Relaxed structures: amorphous Zn51Ga49 oxide

A learned potential made each cell by melting and quenching, and DFT then relaxed it at 0 K.

A cell of the glass, with its volume free (Ga22O56Zn23), relaxed in r2SCAN+rVV10:
101
Lattice="10.7117 0 0 0 10.7117 0 0 0 10.7117" pbc="T T T"
O 7.528 8.429 0.21
Ga 9.812 3.243 0.271
Zn 3.227 6.629 0.254
Zn 0.43 0.436 0.403
O 2.353 8.292 0.363
O 2.607 0.425 0.483
O 7.868 5.612 0.548
O 5.131 6.771 0.738
Zn 5.657 8.683 0.693
O 2.739 3.368 1.113
Zn 8.997 9.53 1.129
Zn 6.993 1.27 1.198
Ga 1.447 4.706 1.203
O 8.329 2.734 1.368
Ga 4.552 3.47 1.369
Zn 0.799 8.65 1.515
O 5.135 1.753 1.712
Ga 7.998 6.945 1.762
Ga 3.896 0.4 1.863
O 0.01 3.783 1.946
O 9.648 7.719 1.941
O 2.387 6.013 2.037
O 10.563 10.53 2.08
O 4.891 9.584 2.183
O 7.824 10.644 2.413
Zn 5.027 6.532 2.7
O 5.039 4.565 2.77
Ga 8.296 3.698 2.928
O 6.777 7.585 3.032
O 8.393 5.522 3.279
Zn 9.419 0.647 3.412
O 1.253 8.3 3.381
Zn 6.527 9.576 3.354
O 3.07 0.139 3.477
Zn 9.97 6.891 3.653
Ga 0.331 3.752 3.789
Ga 2.127 6.692 3.81
O 3.894 7.425 3.912
O 9.54 2.692 4.106
O 7.058 2.983 4.109
O 0.558 5.515 4.145
Ga 3.701 9.252 4.22
Zn 1.668 0.988 4.339
O 1.857 2.932 4.303
Ga 5.453 3.78 4.402
Zn 7.273 6.452 4.624
O 0.002 0.154 4.865
Ga 0.58 9.094 4.955
O 5.408 9.663 4.982
O 4.491 2.416 5.165
O 5.629 5.321 5.411
O 10.078 7.781 5.387
O 7.548 0.785 5.62
Zn 5.616 0.862 5.581
Ga 8.278 2.539 5.635
O 2.343 9.456 5.641
O 2.168 6.772 5.743
Ga 2.862 3.07 5.856
Zn 3.969 6.112 6.149
Zn 0.289 6.285 6.241
O 8.191 4.253 6.445
O 7.255 7.081 6.391
Zn 5.928 8.503 6.548
O 2.102 1.505 6.559
Zn 0.307 0.838 6.866
O 9.444 1.906 7.046
O 3.294 4.413 6.974
Zn 8.513 10.584 7.008
Ga 6.796 5.346 7.087
Ga 2.606 8.333 7.129
O 4.324 7.716 7.244
O 5.045 0.508 7.436
O 0.381 4.807 7.37
O 10.231 9.889 7.476
Ga 3.294 0.852 7.808
Zn 9.654 3.698 7.762
O 5.918 3.905 7.975
O 7.128 9.446 8.049
O 1.318 7.541 8.214
O 2.465 10.009 8.38
Ga 4.177 4.01 8.634
Zn 1.503 5.533 8.702
O 6.622 6.377 8.827
Ga 10.645 8.643 8.767
O 9.318 7.32 8.859
Ga 5.992 10.69 8.929
O 3.485 2.291 8.969
Ga 7.617 7.945 9.06
Zn 6.98 2.993 9.352
O 8.768 3.821 9.506
O 3.207 5.316 9.558
O 6.949 1.162 9.923
Zn 9.36 5.74 9.916
O 4.855 9.687 9.966
Ga 3.009 9.648 10.102
O 0.294 2.067 10.211
Zn 2.203 2.278 10.351
O 0.404 5.029 10.409
O 10.538 9.416 10.435
O 5.468 3.943 10.527
Ga 6.198 5.63 10.451

A cell of the glass, with its volume free (Ga22O56Zn23), relaxed in r2SCAN+rVV10:
101
Lattice="10.6401 0 0 0 10.6401 0 0 0 10.6401" pbc="T T T"
Zn 4.136 0.997 0.025
O 9.5 8.866 0.023
Ga 0.625 9.741 0.022
Ga 0.976 2.161 0.054
O 7.397 2.432 0.108
Ga 2.076 6.94 0.066
Ga 9.546 7.01 0.124
O 10.459 3.652 0.209
Ga 3.631 3.911 0.271
Zn 8.404 4.011 0.354
O 0.024 0.712 0.653
O 2.704 2.384 0.674
O 6.986 10.212 0.797
O 1.341 8.37 1.089
O 6.332 7.278 1.18
O 4.936 4.453 1.411
Ga 6.952 1.268 1.478
O 3.385 6.858 1.731
O 5.105 1.529 1.828
O 9.941 6.452 1.807
Zn 5.84 9.056 1.816
Ga 5.133 6.184 1.954
Zn 10.435 4.521 2.067
O 8.403 4.237 2.333
Ga 2.694 8.548 2.343
O 4.017 9.732 2.275
O 1.653 4.401 2.519
Zn 10.604 0.779 2.605
O 8.227 1.123 2.817
Zn 5.292 3.383 2.981
Ga 3.83 0.87 3.124
Zn 10.406 7.774 3.149
Zn 7.928 5.917 3.183
O 1.951 1.023 3.298
O 10.41 2.603 3.303
O 10.133 9.693 3.344
Zn 2.504 5.814 3.351
Ga 8.506 2.847 3.629
Ga 1.679 2.887 3.618
O 5.97 5.808 3.558
O 6.561 9.054 3.632
O 1.764 7.672 3.734
Zn 8.217 9.938 3.656
O 3.661 2.84 3.96
O 6.636 2.799 4.144
O 9.129 6.835 4.309
O 4.394 0.207 4.756
O 3.468 5.422 4.949
Ga 5.411 9.346 5.01
Ga 5.218 6.135 5.239
O 4.237 7.896 5.303
Zn 10.489 10.13 5.264
O 1.407 3.556 5.418
O 8.693 3.591 5.405
Ga 2.391 8.041 5.489
Ga 3.7 3.633 5.71
O 8.702 9.357 5.662
Ga 8.409 7.517 5.828
O 1.579 9.648 5.796
Zn 2.803 0.435 5.89
Ga 6.956 3.198 5.955
O 6.65 6.985 6.073
Zn 10.293 2.896 6.223
O 5.463 4.348 6.226
O 9.972 1.014 6.41
Ga 1.338 5.093 6.509
O 1.451 6.928 6.634
O 3.722 1.974 6.738
O 6.131 9.767 6.685
Zn 8.012 0.083 6.825
O 6.711 1.628 6.959
Ga 5.096 0.61 7.412
O 2.879 4.549 7.404
O 9.173 6.979 7.401
O 3.647 10.048 7.464
O 10.579 4.451 7.599
Zn 6.041 8.021 7.623
Zn 8.749 5.223 8.047
Zn 0.18 7.737 7.989
Zn 10.546 0.676 8.214
O 7.495 3.723 8.165
Zn 2.883 2.73 8.34
Zn 5.669 4.433 8.27
Zn 3.483 6.036 8.478
O 5.389 6.32 8.597
O 0.727 9.522 8.715
O 8.498 0.514 8.807
O 1.157 2.049 8.839
Ga 2.69 9.489 8.847
Ga 7.129 1.95 8.953
O 7.131 8.443 9.108
O 5.527 0.892 9.219
O 4.444 3.385 9.335
O 2.989 7.724 9.286
Zn 0.634 4.664 9.409
O 0.414 6.66 9.704
Zn 6.649 6.811 10
Ga 7.994 9.75 9.975
O 8.348 5.741 10.058
O 2.472 5.18 10.195
O 2.595 10.431 10.395

A cell of the glass, with its volume free (Ga22O56Zn23), relaxed in r2SCAN+rVV10:
101
Lattice="10.613 0 0 0 10.613 0 0 0 10.613" pbc="T T T"
O 5.439 7.013 0.003
Ga 5.519 8.978 0.025
Ga 9.235 3.257 0.128
O 4.003 10.101 0.315
O 4.961 4.425 0.514
O 8.283 4.81 0.585
O 1.439 10.488 0.649
Ga 10.311 0.685 0.873
O 5.471 1.562 1.058
Zn 1.855 3.58 1.136
O 8.519 1.801 1.155
Ga 4.228 6.146 1.235
O 0.176 7.174 1.189
Zn 9.75 5.657 1.435
O 0.028 3.954 1.588
O 3.24 7.839 1.611
O 9.255 9.738 1.578
Ga 2.736 9.709 1.67
Ga 4.852 3.12 1.844
O 2.613 5.374 1.849
O 6.024 9.11 1.881
Ga 1.605 7.088 2.333
Zn 5.446 0.251 2.647
O 0.233 1.168 2.638
O 3.171 2.858 2.603
O 5.337 6.1 2.779
Zn 7.698 2.175 2.874
O 3.566 0.179 3.122
O 1.539 8.948 3.123
Zn 8.127 9.563 3.121
O 6.031 3.312 3.227
Ga 5.724 7.86 3.187
Zn 10.57 2.986 3.262
O 7.034 0.511 3.733
Ga 0.338 10.284 3.657
Zn 2.407 4.769 3.784
O 0.997 6.145 3.832
O 7.479 7.8 3.807
O 8.839 3.234 3.973
Ga 2.749 1.743 4.113
Ga 5.569 4.838 4.121
Zn 3.01 9.328 4.413
O 1.445 3.188 4.564
O 4.618 8.267 4.565
O 9.519 9.676 4.579
O 1.562 0.44 4.893
O 3.962 4.746 5.028
O 6.946 5.277 5.312
Zn 10.601 6.125 5.393
Ga 8.151 3.784 5.533
Ga 7.559 7.061 5.453
Zn 7.031 0.703 5.681
O 3.698 1.907 5.797
Zn 0.443 3.154 6.225
O 9.659 4.547 6.341
O 9.201 7.248 6.292
Ga 9.486 9.133 6.337
O 7.17 2.518 6.383
Ga 3.619 3.62 6.449
Ga 4.807 8.552 6.439
O 2.982 9.343 6.387
O 5.607 10.283 6.517
Ga 1.507 0.214 6.731
O 1.327 6.325 6.783
O 6.506 7.696 6.801
O 0.54 9.24 7.062
O 8.287 10.295 7.119
O 0.195 1.537 7.23
O 3.932 7.021 7.226
Ga 2.034 7.948 7.191
Zn 4.329 0.775 7.393
O 2.027 3.646 7.51
Zn 5.631 5.986 7.465
O 4.81 4.109 7.835
Zn 9.035 5.642 7.975
Zn 6.746 9.485 8.062
Zn 6.691 3.183 8.164
O 2.489 0.568 8.336
Zn 9.235 1.032 8.314
Ga 1.564 5.29 8.284
O 7.191 5.226 8.376
O 4.983 8.931 8.802
O 5.302 1.64 8.916
Zn 1.414 2.173 8.885
O 10.555 5.33 9.133
O 1.814 8.006 9.097
O 8.181 2.444 9.214
Zn 3.802 7.394 9.207
Ga 4.045 4.065 9.545
O 2.941 5.549 9.514
Zn 1.334 9.858 9.47
O 9.943 10.326 9.661
O 8.721 7.474 9.781
Zn 0.144 7.156 9.891
O 7.1 9.943 10.056
Zn 7.21 6.071 10.204
Ga 4.141 1.167 10.267
O 0.147 2.226 10.299
O 2.977 2.678 10.258
Zn 7.086 1.292 10.444
Ga 8.751 9.146 10.522

A cell of the glass, with its volume free (Ga22O56Zn23), relaxed in r2SCAN+rVV10:
101
Lattice="10.6775 0 0 0 10.6775 0 0 0 10.6775" pbc="T T T"
O 0.627 0.633 0.221
O 8.38 4.937 0.174
O 6.156 2.92 0.395
Zn 10.232 4.355 0.391
O 4.822 7.975 0.648
O 3.579 0.111 0.65
O 1.231 8.304 0.871
Ga 6.669 1.194 0.985
Ga 2.109 6.661 1.179
O 0.619 5.662 1.43
O 8.856 7.468 1.372
O 6.796 9.893 1.43
Zn 1.917 10.163 1.374
Ga 3.662 2.088 1.575
Ga 5.787 4.36 1.627
Zn 10.495 1.422 1.84
O 8.344 1.3 1.925
Zn 4.814 10.001 1.948
Ga 10.435 8.131 2.039
O 10.079 3.413 2.147
O 5.194 1.244 2.303
O 2.053 1.807 2.395
O 4.115 3.803 2.401
Ga 4.877 7.303 2.361
O 6.12 6.014 2.496
O 3.202 6.49 2.644
O 9.99 9.86 2.606
Ga 8.085 10.068 2.783
Zn 7.885 6.589 2.88
Ga 8.508 2.933 2.994
O 6.793 3.496 2.989
Ga 0.067 5.34 3.163
O 2.047 9.675 3.291
O 4.761 8.789 3.461
Ga 3.249 4.875 3.601
O 0.087 7.239 3.642
O 7.806 8.353 3.783
O 0.001 1.404 3.947
Zn 5.98 1.96 3.949
O 1.464 4.377 3.921
O 9.026 5.243 3.876
Ga 1.468 2.493 4.018
O 7.142 0.254 4.199
Ga 0.517 10.323 4.222
Ga 3.241 9.26 4.724
Zn 6.33 9.191 4.846
O 8.482 2.664 4.907
Zn 9.354 7.992 4.883
O 3.827 4.903 5.34
Zn 8.568 0.776 5.484
Ga 8.874 4.378 5.505
O 9.789 9.938 5.459
O 2.302 2.29 5.657
O 5.188 2.449 5.672
O 1.738 10.019 5.763
O 4.721 9.992 5.819
O 3.499 7.833 5.87
Ga 3.667 3.32 6.324
O 7.373 4.912 6.372
Zn 3.098 6.165 6.597
O 6.615 8.185 6.633
Zn 6.744 3.105 6.669
Zn 5.277 0.823 6.836
O 10.169 4.286 6.786
O 9.631 7.624 6.753
Zn 0.368 9.045 6.821
Zn 2.167 0.787 6.979
O 7.248 1.09 7.001
Ga 4.762 8.478 7.128
Zn 6.434 6.249 7.175
Zn 10.277 6.015 7.581
O 1.563 6.229 7.716
Zn 8.205 8.47 7.84
O 4.712 6.542 7.932
O 3.776 1.106 8.005
Zn 10.265 2.952 8.131
O 3.401 3.977 8.097
O 0.742 1.367 8.239
O 6.157 3.43 8.451
O 1.094 9.334 8.586
Ga 7.785 0.878 8.747
O 8.958 10.09 8.774
Ga 2.048 4.95 8.947
O 4.686 8.911 8.93
O 8.842 2.285 9.273
Ga 10.666 10.642 9.264
O 10.17 6.624 9.432
O 7.315 7.574 9.401
Zn 1.122 7.662 9.428
Zn 4.172 0.026 9.513
Ga 4.73 3.599 9.563
O 0.764 3.819 9.622
Zn 7.531 3.67 9.767
Ga 4.601 6.88 9.794
O 6.385 0.423 9.882
Zn 1.753 2.042 9.865
O 2.677 6.379 10.103
Zn 6.41 9.044 10.339
Ga 8.613 6.703 10.391
O 3.386 2.734 10.524
O 5.104 5.196 10.556

A cell of the glass, with its volume free (Ga22O56Zn23), relaxed in r2SCAN+rVV10:
101
Lattice="10.7854 0 0 0 10.7854 0 0 0 10.7854" pbc="T T T"
O 10.468 1.622 0.008
O 3.078 3.28 0.066
O 0.729 9.825 0.481
Ga 10.418 8.309 0.703
Ga 2.065 4.695 0.754
O 8.074 6.329 0.931
Zn 3.531 1.704 1.098
Ga 7.468 4.589 1.214
O 5.388 7.257 1.215
O 3.019 8.851 1.412
O 5.815 3.914 1.484
O 8.971 9.201 1.511
O 0.546 3.922 1.633
Ga 0.37 2.062 1.669
Zn 10.002 5.406 1.883
O 0.216 6.987 1.918
Zn 7.422 7.98 1.867
O 1.873 1.087 1.994
O 3.117 5.34 2.112
Zn 5 5.651 2.24
Ga 1.737 10.008 2.158
Ga 4.551 8.513 2.374
O 6.11 9.504 2.484
O 8.574 4.406 2.749
O 9.934 1.373 2.884
O 4.214 1.979 2.916
Ga 9.52 10.328 2.923
Ga 5.655 3.088 3.234
O 7.044 1.865 3.317
O 0.33 9.46 3.346
Zn 2.495 6.398 3.522
Ga 6.633 0.082 3.608
Zn 8.795 2.646 3.71
O 8.429 7.143 3.651
Zn 10.347 7.585 3.7
O 4.277 7.379 3.826
O 2.857 9.994 3.765
O 5.996 4.911 3.863
Ga 3.671 0.786 4.205
O 8.223 10.141 4.222
Ga 7.805 5.43 4.328
O 1.226 7.288 4.726
O 5.287 0.165 4.893
O 2.735 4.897 4.905
Ga 1.76 9.099 5.039
Zn 1.875 3.243 5.209
Zn 7.853 8.423 5.164
O 8.586 3.834 5.268
O 5.187 3.065 5.417
Zn 4.647 5.04 5.352
O 2.758 1.615 5.63
Zn 4.81 7.946 5.591
O 7.296 6.319 5.886
Zn 7.031 2.954 6.128
O 0.823 10.202 6.14
Zn 1.537 5.81 6.16
O 3.216 8.888 6.298
O 9.407 8.094 6.365
O 6.312 8.9 6.438
O 7.392 1.134 6.614
O 0.741 3.947 6.575
Ga 6.006 10.716 6.639
Ga 4.157 2.332 6.741
O 4.567 6.345 6.782
Zn 9.627 3.901 6.956
Ga 8.541 6.719 7.168
Zn 2.195 0.152 7.315
Zn 10.47 9.29 7.35
O 4.476 0.688 7.576
O 6.697 4.173 7.593
O 1.537 6.827 7.741
Ga 5.851 5.746 7.941
Ga 2.858 8.109 7.927
O 3.508 3.51 7.965
Zn 8.476 0.623 8.114
O 9.58 5.538 8.1
Zn 1.591 3.199 8.283
O 9.108 2.545 8.351
Zn 6.158 8.586 8.535
O 1.448 1.341 8.65
O 7.22 6.972 8.565
O 1.887 9.499 8.802
O 9.795 10.281 8.817
O 6.64 10.43 8.762
Zn 7.342 3.212 9.081
O 4.295 8.212 9.139
Ga 0.696 6.153 9.247
Ga 5.242 0.665 9.382
Ga 4.384 3.684 9.64
O 0.618 4.28 9.623
O 5.148 5.339 9.64
Ga 0.475 0.167 9.727
O 5.728 2.398 9.68
Ga 9.986 3.135 9.889
Zn 8.569 6.216 9.857
O 10.216 7.325 9.946
O 2.226 6.175 10.398
Zn 3.063 9.472 10.362
O 8.447 4.004 10.524
Zn 4.122 6.766 10.54
O 4.094 0.283 10.701
